Relaxed crystal structures

Sr7NiGe (P-6m2), relaxed in r2SCAN:
{"group": "P-6m2", "cell": {"a": 4.273, "c": 25.72}, "sites": [["Ni", "1c", "1/3", "2/3", 0], ["Ge", "1e", "2/3", "1/3", 0], ["Sr", "2g", 0, 0, 0.0782], ["Sr", "2h", "1/3", "2/3", 0.2245], ["Sr", "2i", "2/3", "1/3", 0.362], ["Sr", "1b", 0, 0, 0.5]]}

Ba7NiGe (P-6m2), relaxed in r2SCAN:
{"group": "P-6m2", "cell": {"a": 4.439, "c": 27.531}, "sites": [["Ni", "1c", "1/3", "2/3", 0], ["Ge", "1e", "2/3", "1/3", 0], ["Ba", "2g", 0, 0, 0.0762], ["Ba", "2h", "1/3", "2/3", 0.2297], ["Ba", "2i", "2/3", "1/3", 0.3669], ["Ba", "1b", 0, 0, 0.5]]}

Ca7NiGe (P-6m2), relaxed in r2SCAN:
{"group": "P-6m2", "cell": {"a": 4.027, "c": 23.546}, "sites": [["Ni", "1c", "1/3", "2/3", 0], ["Ge", "1e", "2/3", "1/3", 0], ["Ca", "2g", 0, 0, 0.0824], ["Ca", "2h", "1/3", "2/3", 0.2274], ["Ca", "2i", "2/3", "1/3", 0.3636], ["Ca", "1b", 0, 0, 0.5]]}

Sr6NiGe (P3m1), relaxed in r2SCAN:
{"group": "P3m1", "cell": {"a": 4.263, "c": 22.276}, "sites": [["Ni", "1b", "1/3", "2/3", 0.003], ["Ge", "1c", "2/3", "1/3", 1.0026], ["Sr", "1a", 0, 0, 0.0935], ["Sr", "1c", "2/3", "1/3", 0.2625], ["Sr", "1b", "1/3", "2/3", 0.422], ["Sr", "1a", 0, 0, 0.5819], ["Sr", "1c", "2/3", "1/3", 0.7427], ["Sr", "1a", 0, 0, 0.9121]]}

Sr8Ni2GeSi (P-6m2), relaxed in r2SCAN:
{"group": "P-6m2", "cell": {"a": 4.214, "c": 30.71}, "sites": [["Ni", "1c", "1/3", "2/3", 0], ["Ge", "1e", "2/3", "1/3", 0], ["Sr", "2g", 0, 0, 0.0666], ["Sr", "2h", "1/3", "2/3", 0.1912], ["Sr", "2i", "2/3", "1/3", 0.309], ["Sr", "2g", 0, 0, 0.4341], ["Ni", "1f", "2/3", "1/3", 0.5], ["Si", "1d", "1/3", "2/3", 0.5]]}

Sr4Ni2Ge (P-3m1), relaxed in r2SCAN:
{"group": "P-3m1", "cell": {"a": 4.142, "c": 16.079}, "sites": [["Ge", "1a", 0, 0, 0], ["Ni", "2d", "1/3", "2/3", 0.0239], ["Sr", "2d", "1/3", "2/3", 0.8435], ["Sr", "2d", "1/3", "2/3", 0.3885]]}

Sr6Ni2ZnGe (Pmm2), relaxed in r2SCAN:
{"group": "Pmm2", "cell": {"a": 4.262, "b": 11.644, "c": 7.347}, "sites": [["Ni", "1a", 0, 0, 0.337], ["Ge", "1a", 0, 0, 0.6638], ["Ni", "1c", 0.5, 0, 0.8141], ["Zn", "1c", 0.5, 0, 0.1575], ["Sr", "2g", 0, 0.1741, -0.008], ["Sr", "2h", 0.5, 0.1762, 0.4932], ["Sr", "1b", 0, 0.5, 0.3286], ["Sr", "1d", 0.5, 0.5, 0.8299]]}

Sr4Ni4Ge (P3m1), relaxed in r2SCAN:
{"group": "P3m1", "cell": {"a": 4.124, "c": 16.977}, "sites": [["Ni", "1b", "1/3", "2/3", 0], ["Ge", "1c", "2/3", "1/3", -0.0001], ["Sr", "1a", 0, 0, 0.1238], ["Sr", "1b", "1/3", "2/3", 0.3583], ["Ni", "1c", "2/3", "1/3", 0.481], ["Ni", "1a", 0, 0, 0.4999], ["Ni", "1b", "1/3", "2/3", 0.5187], ["Sr", "1c", "2/3", "1/3", 0.6415], ["Sr", "1a", 0, 0, 0.876]]}

Sr3Ni6Zn2Ge (P-3m1), relaxed in r2SCAN:
{"group": "P-3m1", "cell": {"a": 4.124, "c": 15.622}, "sites": [["Ge", "1a", 0, 0, 0], ["Ni", "2d", "1/3", "2/3", 0.9791], ["Sr", "2d", "1/3", "2/3", 0.1674], ["Zn", "2d", "1/3", "2/3", 0.6665], ["Ni", "2d", "1/3", "2/3", 0.3512], ["Ni", "2c", 0, 0, 0.3161], ["Sr", "1b", 0, 0, 0.5]]}

Sr7NiGe (P-6m2), relaxed in PBEsol:
{"group": "P-6m2", "cell": {"a": 4.183, "c": 25.294}, "sites": [["Ni", "1c", "1/3", "2/3", 0], ["Ge", "1e", "2/3", "1/3", 0], ["Sr", "2g", 0, 0, 0.0794], ["Sr", "2h", "1/3", "2/3", 0.2269], ["Sr", "2i", "2/3", "1/3", 0.3633], ["Sr", "1b", 0, 0, 0.5]]}

Ca7NiGe (P-6m2), relaxed in PBEsol:
{"group": "P-6m2", "cell": {"a": 3.985, "c": 23.029}, "sites": [["Ni", "1c", "1/3", "2/3", 0], ["Ge", "1e", "2/3", "1/3", 0], ["Ca", "2g", 0, 0, 0.0837], ["Ca", "2h", "1/3", "2/3", 0.2281], ["Ca", "2i", "2/3", "1/3", 0.3639], ["Ca", "1b", 0, 0, 0.5]]}
